Relaxed structures: P-6m2 MoP(10-10) on Pmn21 Cu2CdSiS4(110)

6 cells of MoP(10-10) on 1 of Cu2CdSiS4(110), with [0001] along [001]; the film is strained by +2.5% and −2.1% in the plane and +0.3% along its normal. The learned potential PET-MAD placed the film on the substrate, for up to three pairs of terminations. DFT then relaxed up to 6 Å on each side of the interface, with the rest of the substrate held and the rest of the film rigid, and the same atoms of each slab alone.

The interface (10 Cd, 20 Cu, 30 Mo, 30 P, 40 S and 10 Si atoms), relaxed in r2SCAN+rVV10:
140
Lattice="6.2235 0 0 0 9.9296 0 0 0 50.4" pbc="T T F"
S 3.618 6.314 6.559
S 0.896 8.89 7.052
Cd 5.972 6.706 7.191
Cu 3 8.234 7.518
S 3.854 3.045 7.669
Si 3.15 4.959 8.152
S 0.994 4.838 8.27
Cu 5.929 3.002 8.359
S 4.173 9.624 8.784
Si 0.084 9.465 8.931
S 0.939 1.444 9.323
Cu 3.241 1.719 9.393
S 3.93 5.658 10.057
Cu 6.219 5.879 10.067
Cd 3.143 8.039 10.531
S 0.591 8.066 10.495
Cd 0.011 2.332 11.521
S 3.712 2.282 11.547
Cu 3.109 4.461 11.849
S 0.84 4.693 11.903
Cu 6.221 8.81 12.576
S 3.952 8.902 12.796
Si 3.154 0.931 13.111
S 1.022 0.811 13.252
S 4.133 5.447 13.641
Si 0.042 5.327 13.783
S 0.84 7.286 14.097
Cu 3.109 7.378 14.318
S 3.952 1.565 14.991
Cu 6.221 1.798 15.045
Cd 3.13 3.945 15.416
S 0.595 3.991 15.362
Cd 0.018 8.098 16.374
S 3.707 8.053 16.428
Cu 3.109 0.317 16.745
S 0.84 0.549 16.799
Cu 6.221 4.666 17.472
S 3.952 4.758 17.693
Si 3.154 6.716 18.008
S 1.022 6.597 18.149
S 4.133 1.303 18.538
Si 0.042 1.183 18.679
S 0.84 3.142 18.994
Cu 3.109 3.233 19.214
S 3.952 7.35 19.887
Cu 6.221 7.583 19.941
Cd 3.13 9.73 20.312
S 0.595 9.776 20.258
S 3.707 3.908 21.325
Cd 0.018 3.954 21.271
Cu 3.109 6.102 21.642
S 0.84 6.334 21.696
Cu 6.221 0.522 22.369
S 3.952 0.613 22.589
Si 3.154 2.572 22.904
S 1.022 2.452 23.045
S 4.133 7.088 23.434
Si 0.042 6.968 23.576
S 0.84 8.927 23.89
Cu 3.109 9.019 24.111
S 3.952 3.206 24.784
Cu 6.221 3.439 24.838
S 0.6 5.641 25.172
Cd 3.14 5.581 25.238
S 3.721 9.733 26.173
Cd 0.033 9.785 26.154
Cu 3.139 1.995 26.611
S 0.868 2.239 26.595
Cu 0.041 6.256 27.348
S 3.965 6.344 27.518
Si 3.202 8.311 27.704
S 1.058 8.246 27.882
S 4.185 3.236 28.254
Si 0.086 3.041 28.425
S 0.925 4.874 28.95
Cu 3.189 4.951 29.544
S 4.059 8.965 29.511
Cd 3.206 1.38 29.604
S 0.597 1.439 29.83
Cu 0.108 9.029 29.778
P 3.538 5.18 31.8
P 0.442 8.512 31.926
P 3.555 1.88 32.041
P 0.429 5.198 32.008
P 0.437 1.857 32.066
P 3.534 8.514 32.101
Mo 1.989 3.563 33.003
Mo 5.111 3.556 32.996
Mo 1.986 6.829 32.981
Mo 5.103 6.833 32.983
Mo 2.002 0.203 33.081
Mo 5.1 0.202 33.081
P 0.435 6.838 34.841
P 3.547 6.834 34.843
P 0.437 0.223 34.908
P 3.55 0.226 34.92
P 0.436 3.544 34.855
P 3.549 3.548 34.856
Mo 1.994 1.893 35.786
Mo 5.104 1.894 35.786
Mo 1.992 5.193 35.782
Mo 5.105 5.192 35.781
Mo 1.991 8.486 35.788
Mo 5.106 8.486 35.786
P 0.437 1.88 37.658
P 3.549 1.88 37.658
P 0.437 5.19 37.658
P 3.549 5.19 37.658
P 0.437 8.5 37.658
P 3.549 8.5 37.658
Mo 1.993 0.225 38.584
Mo 5.105 0.225 38.584
Mo 1.993 3.535 38.584
Mo 5.105 3.535 38.584
Mo 1.993 6.845 38.584
Mo 5.105 6.845 38.584
P 0.435 0.226 40.463
P 3.547 0.226 40.463
P 0.435 3.536 40.463
P 3.547 3.536 40.463
P 0.435 6.846 40.463
P 3.547 6.846 40.463
Mo 1.993 1.879 41.387
Mo 5.104 1.879 41.387
Mo 1.993 5.189 41.387
Mo 5.104 5.189 41.387
Mo 1.993 8.499 41.387
Mo 5.104 8.499 41.387
P 0.437 1.876 43.301
P 3.549 1.876 43.301
P 0.437 5.186 43.301
P 3.549 5.186 43.301
P 0.437 8.496 43.301
P 3.549 8.496 43.301
Mo 1.993 0.222 43.99
Mo 5.105 0.222 43.99
Mo 1.993 3.532 43.99
Mo 5.105 3.532 43.99
Mo 1.993 6.842 43.99
Mo 5.105 6.842 43.99

The strained slab of P-6m2 MoP(10-10) alone (30 Mo and 30 P atoms), relaxed in r2SCAN+rVV10:
60
Lattice="6.2235 0 0 0 9.9296 0 0 0 25.6" pbc="T T F"
P 0.473 1.849 6.811
P 3.585 1.85 6.812
P 0.473 5.159 6.811
P 3.584 5.16 6.812
P 0.473 8.469 6.811
P 3.584 8.469 6.812
Mo 2.029 0.195 7.842
Mo 5.141 0.195 7.842
Mo 2.029 3.504 7.842
Mo 5.141 3.504 7.843
Mo 2.029 6.814 7.843
Mo 5.14 6.814 7.843
P 0.473 0.194 9.679
P 3.585 0.194 9.679
P 0.473 3.505 9.679
P 3.585 3.505 9.679
P 0.473 6.814 9.679
P 3.585 6.814 9.68
Mo 2.029 1.849 10.591
Mo 5.141 1.849 10.591
Mo 2.029 5.159 10.592
Mo 5.141 5.159 10.592
Mo 2.029 8.469 10.592
Mo 5.141 8.469 10.592
P 0.473 1.849 12.466
P 3.585 1.849 12.466
P 0.473 5.159 12.466
P 3.585 5.159 12.466
P 0.473 8.469 12.466
P 3.585 8.469 12.466
Mo 2.029 0.195 13.392
Mo 5.141 0.195 13.392
Mo 2.029 3.504 13.392
Mo 5.141 3.504 13.392
Mo 2.029 6.814 13.392
Mo 5.141 6.814 13.392
P 0.471 0.195 15.271
P 3.583 0.195 15.271
P 0.471 3.505 15.271
P 3.583 3.505 15.271
P 0.471 6.815 15.271
P 3.583 6.815 15.271
Mo 2.028 1.849 16.195
Mo 5.14 1.849 16.195
Mo 2.028 5.159 16.195
Mo 5.14 5.159 16.195
Mo 2.028 8.469 16.195
Mo 5.14 8.469 16.195
P 0.473 1.845 18.109
P 3.584 1.845 18.109
P 0.473 5.155 18.109
P 3.584 5.155 18.109
P 0.473 8.465 18.109
P 3.584 8.465 18.109
Mo 2.029 0.192 18.798
Mo 5.14 0.192 18.798
Mo 2.029 3.501 18.798
Mo 5.14 3.501 18.798
Mo 2.029 6.811 18.798
Mo 5.14 6.811 18.798
